Relaxed surfaces of FePd (P4/mmm)

Miller indices refer to the conventional cell with roughly a = 2.7 Å, c = 3.7 Å. A slab's termination, or an adsorbate's site, needn't be the most stable one. Unless it was free, the lattice is the bulk crystal's, which may come from another functional.

A (101) slab (7 Fe and 7 Pd atoms, net moment 24.7 μB), relaxed in r2SCAN:
14
Lattice="2.7065 0 0 0 4.6153 0 0 0 27.4336" pbc="T T F"
Pd 1.353 2.324 7.126
Fe 0 4.583 7.263
Fe 0 3.051 9.269
Pd 1.353 0.756 9.363
Pd 1.353 3.719 11.502
Fe 0 1.415 11.557
Pd 1.353 2.162 13.717
Fe 0 4.469 13.717
Pd 1.353 0.604 15.932
Fe 0 2.908 15.876
Pd 1.353 3.567 18.07
Fe 0 1.272 18.164
Fe 0 4.355 20.171
Pd 1.353 2 20.308

A (100) slab (6 Fe and 6 Pd atoms, net moment 21.3 μB), relaxed in r2SCAN with the first 4 atoms held:
12
Lattice="2.7065 0 0 0 3.7384 0 0 0 29.1655" pbc="T T F"
Pd 1.353 1.869 12.553
Fe 0 0 13.906
Pd 1.353 1.869 15.259
Fe 0 0 16.613
Pd 1.353 1.869 7.194
Fe 0 0 8.528
Pd 1.353 1.869 9.862
Fe 0 0 11.245
Pd 1.353 1.869 17.979
Fe 0 0 19.335
Pd 1.353 1.869 20.742
Fe 0 0 21.805

A (110) slab (7 Fe and 7 Pd atoms, net moment 24.9 μB), relaxed in r2SCAN:
14
Lattice="3.7384 0 0 0 3.8275 0 0 0 25.7625" pbc="T T F"
Pd 1.869 1.914 7.114
Fe 0 0 7.294
Fe 0 1.914 9.022
Pd 1.869 0 9.051
Fe 0 0 10.974
Pd 1.869 1.914 10.963
Pd 1.869 0 12.881
Fe 0 1.914 12.881
Fe 0 0 14.789
Pd 1.869 1.914 14.8
Pd 1.869 0 16.712
Fe 0 1.914 16.74
Fe 0 0 18.469
Pd 1.869 1.914 18.649

A (201) slab (18 Fe and 18 Pd atoms, net moment 63.8 μB), relaxed in r2SCAN:
36
Lattice="2.7065 0 0 0 15.9032 0 0 0 25.7319" pbc="T T F"
Pd 1.353 1.317 7.25
Fe 0 6.897 7.912
Fe 0 15.049 7.991
Pd 1.353 4.729 8.351
Pd 1.353 12.828 8.41
Fe 0 2.592 9.086
Fe 0 10.579 9.118
Pd 1.353 8.382 9.508
Pd 1.353 0.464 9.807
Fe 0 6.072 10.186
Fe 0 14.083 10.307
Pd 1.353 3.866 10.994
Pd 1.353 11.875 10.953
Fe 0 9.611 11.501
Fe 0 1.692 11.772
Pd 1.353 7.348 12.099
Pd 1.353 15.361 12.278
Fe 0 5.188 12.866
Fe 0 13.14 12.866
Pd 1.353 10.918 13.454
Pd 1.353 3.028 13.633
Fe 0 8.684 13.96
Fe 0 0.765 14.231
Pd 1.353 6.51 14.738
Pd 1.353 14.404 14.779
Fe 0 12.196 15.425
Fe 0 4.305 15.546
Pd 1.353 9.913 15.925
Pd 1.353 1.994 16.223
Fe 0 7.784 16.646
Fe 0 15.701 16.614
Pd 1.353 13.451 17.322
Pd 1.353 5.647 17.381
Fe 0 11.23 17.741
Fe 0 3.479 17.82
Pd 1.353 9.059 18.481
